Relaxed structures: GaSb/In0.5625Al0.1875Ga0.25As0.4375Sb0.5625 on GaSb(001)

Each layer is strained to the substrate's lattice, and an alloy is one quasirandom cell.

A superlattice of the two layers (Al4As11Ga29In15Sb37), relaxed in r2SCAN:
96
Lattice="8.6394 0 0 0 8.6394 0 0 0 36.9021" pbc="T T T"
Ga 8.631 4.304 0.726
Ga 0.009 0.018 0.769
Ga 4.298 0.101 0.82
Ga 4.32 4.211 0.796
Sb 2.143 0.016 2.326
Sb 6.485 0.036 2.295
Sb 2.141 4.304 2.284
Sb 6.492 4.279 2.29
Ga 2.134 2.169 3.841
Ga 2.158 6.471 3.806
Ga 6.474 6.479 3.777
Ga 6.502 2.157 3.853
Sb 4.316 2.163 5.34
Sb 4.324 6.477 5.325
Sb 8.63 6.477 5.323
Sb 0.001 2.161 5.382
Ga 4.322 4.322 6.86
Ga 8.637 4.332 6.869
Ga -0.001 8.626 6.871
Ga 4.321 8.637 6.861
Sb 2.161 4.323 8.382
Sb 6.479 4.321 8.385
Sb 2.161 8.632 8.39
Sb 6.48 8.635 8.396
Ga 2.16 2.162 9.909
Ga 6.483 2.165 9.914
Ga 2.161 6.472 9.911
Ga 6.483 6.469 9.915
Sb 0.004 2.172 11.444
Sb 4.32 2.166 11.432
Sb 0.005 6.467 11.439
Sb 4.319 6.469 11.424
Ga 4.326 8.63 12.931
Ga 8.638 8.636 12.945
Ga 0.011 4.323 12.996
Ga 4.315 4.324 12.965
Sb 2.169 8.632 14.446
Sb 2.183 4.325 14.528
Sb 6.464 4.332 14.493
Sb 6.477 8.625 14.459
Ga 2.191 2.12 16.002
Ga 6.459 2.147 15.971
Ga 2.18 6.519 16.028
Ga 6.469 6.491 16.029
Sb 8.63 2.128 17.444
Sb 4.343 2.061 17.542
Sb 0.007 6.495 17.524
Sb 4.325 6.585 17.581
Al 4.426 0.021 19.246
In 0.041 4.27 19.182
In 4.295 4.307 19.169
In 8.565 0.035 19.264
As 6.382 0.028 20.745
Sb 2.267 0.096 20.8
Sb 6.481 4.316 20.848
Sb 2.176 4.208 20.952
In 6.478 6.612 22.395
Ga 2.206 2.093 22.512
In 6.421 2.052 22.455
In 2.135 6.526 22.472
As 0.093 2.092 23.804
As 8.61 6.556 23.926
As 4.217 2.087 24.007
Sb 4.328 6.507 24.179
In 0.033 4.288 25.271
Ga 4.284 4.139 25.412
In 0.032 0.049 25.468
Al 4.29 0.151 25.583
As 6.41 0.15 26.883
Sb 6.421 4.183 26.904
As 2.232 0.053 26.983
Sb 2.22 4.291 27.027
In 6.41 6.59 28.347
Ga 6.538 2.05 28.439
Al 2.218 6.64 28.371
Ga 2.111 2.033 28.475
As 8.629 2.059 29.777
Sb 0.08 6.519 29.895
Sb 4.343 2.028 29.96
Sb 4.228 6.638 30.082
In 0.047 4.146 31.363
In 8.588 0.118 31.559
In 4.274 4.292 31.562
Al 4.409 0.059 31.731
As 6.446 0.063 33.109
Sb 6.546 4.299 33.116
Sb 2.206 0.147 33.222
Sb 2.092 4.163 33.26
In 6.58 6.589 34.679
In 6.471 2.095 34.805
In 2.03 6.489 34.762
Ga 2.146 2.137 34.934
As 0.059 2.133 36.3
As 4.243 2.145 36.301
Sb 4.328 6.485 36.321
As 8.604 6.511 36.364
